Relaxed structures: Ru(0001) on C-ended MoC(0001) (tungsten carbide structure)

The metal film is strained to fit the substrate, and the learned potential PET-MAD placed it. DFT then relaxed the substrate's upper half and the film's two nearest planes, with the rest of the film rigid.

The substrate's slab alone (36 C and 36 Mo atoms), relaxed in r2SCAN+rVV10:
72
Lattice="-8.7179 -5.0333 0 0 -10.0666 0 0 0 25.8134" pbc="T T F"
Mo -7.265 -12.583 5.5
Mo -5.812 -10.066 5.5
Mo -2.906 -10.066 5.5
Mo -7.265 -7.55 5.5
Mo -4.359 -7.55 5.5
Mo -1.453 -7.55 5.5
Mo -5.812 -5.033 5.5
Mo -2.906 -5.033 5.5
Mo 0 -5.033 5.5
Mo -4.359 -2.516 5.5
Mo -1.453 -2.516 5.5
Mo 0 0 5.5
C -7.265 -10.905 6.826
C -4.359 -10.905 6.826
C -5.812 -8.389 6.826
C -2.906 -8.389 6.826
C 0 -8.389 6.826
C -7.265 -5.872 6.826
C -4.359 -5.872 6.826
C -1.453 -5.872 6.826
C -5.812 -3.356 6.826
C -2.906 -3.356 6.826
C 0 -3.356 6.826
C -1.453 -0.839 6.826
Mo -7.265 -12.583 8.279
Mo -5.812 -10.067 8.279
Mo -2.906 -10.067 8.279
Mo -7.265 -7.55 8.279
Mo -4.359 -7.55 8.279
Mo -1.453 -7.55 8.279
Mo -5.812 -5.033 8.279
Mo -2.906 -5.033 8.279
Mo 0 -5.033 8.279
Mo -4.359 -2.517 8.279
Mo -1.453 -2.517 8.279
Mo 0 0 8.279
C -7.264 -10.905 9.636
C -4.358 -10.905 9.636
C -5.811 -8.389 9.636
C -2.905 -8.389 9.636
C 0.001 -8.389 9.636
C -7.264 -5.872 9.636
C -4.358 -5.872 9.636
C -1.452 -5.872 9.636
C -5.811 -3.356 9.636
C -2.905 -3.356 9.636
C 0.001 -3.356 9.636
C -1.452 -0.839 9.636
Mo -7.264 -12.583 11.151
Mo -5.811 -10.066 11.151
Mo -2.905 -10.066 11.151
Mo -7.264 -7.55 11.151
Mo -4.358 -7.55 11.151
Mo -1.452 -7.55 11.151
Mo -5.811 -5.033 11.151
Mo -2.905 -5.033 11.151
Mo 0.001 -5.033 11.151
Mo -4.358 -2.516 11.151
Mo -1.452 -2.516 11.151
Mo 0.001 0 11.151
C -7.264 -10.905 12.231
C -4.358 -10.905 12.231
C -5.811 -8.389 12.231
C -2.905 -8.389 12.231
C 0.001 -8.388 12.231
C -7.264 -5.872 12.231
C -4.358 -5.872 12.231
C -1.452 -5.872 12.231
C -5.811 -3.355 12.231
C -2.905 -3.355 12.231
C 0.001 -3.355 12.231
C -1.452 -0.839 12.231

The strained film alone (52 Ru atoms), relaxed in r2SCAN+rVV10:
52
Lattice="-8.7179 -5.0333 0 0 -10.0666 0 0 0 25.8134" pbc="T T F"
Ru -7.748 -13.882 14.704
Ru -5.736 -11.946 14.704
Ru -8.418 -11.172 14.704
Ru -3.724 -10.01 14.704
Ru -6.407 -9.236 14.704
Ru -1.713 -8.074 14.704
Ru -4.395 -7.3 14.704
Ru -7.077 -6.526 14.704
Ru -2.383 -5.364 14.704
Ru -5.066 -4.59 14.704
Ru -0.371 -3.428 14.704
Ru -3.054 -2.654 14.704
Ru -1.042 -0.718 14.704
Ru -6.183 -13.495 16.702
Ru -4.171 -11.559 16.702
Ru -6.854 -10.784 16.702
Ru -2.159 -9.623 16.702
Ru -4.842 -8.849 16.702
Ru -7.524 -8.074 16.702
Ru -0.147 -7.687 16.702
Ru -2.83 -6.913 16.702
Ru -5.512 -6.138 16.702
Ru -8.195 -5.364 16.702
Ru -0.818 -4.977 16.702
Ru -3.5 -4.202 16.702
Ru -1.489 -2.267 16.702
Ru -7.747 -13.882 18.781
Ru -5.736 -11.946 18.781
Ru -8.418 -11.171 18.781
Ru -3.724 -10.01 18.781
Ru -6.406 -9.235 18.781
Ru -1.712 -8.074 18.781
Ru -4.394 -7.299 18.781
Ru -7.077 -6.525 18.781
Ru -2.383 -5.364 18.781
Ru -5.065 -4.589 18.781
Ru -0.371 -3.428 18.781
Ru -3.053 -2.653 18.781
Ru -1.041 -0.717 18.781
Ru -6.183 -13.494 20.909
Ru -4.171 -11.558 20.909
Ru -6.853 -10.784 20.909
Ru -2.159 -9.623 20.909
Ru -4.842 -8.848 20.909
Ru -7.524 -8.074 20.909
Ru -0.147 -7.687 20.909
Ru -2.83 -6.912 20.909
Ru -5.512 -6.138 20.909
Ru -8.194 -5.364 20.909
Ru -0.818 -4.976 20.909
Ru -3.5 -4.202 20.909
Ru -1.489 -2.266 20.909
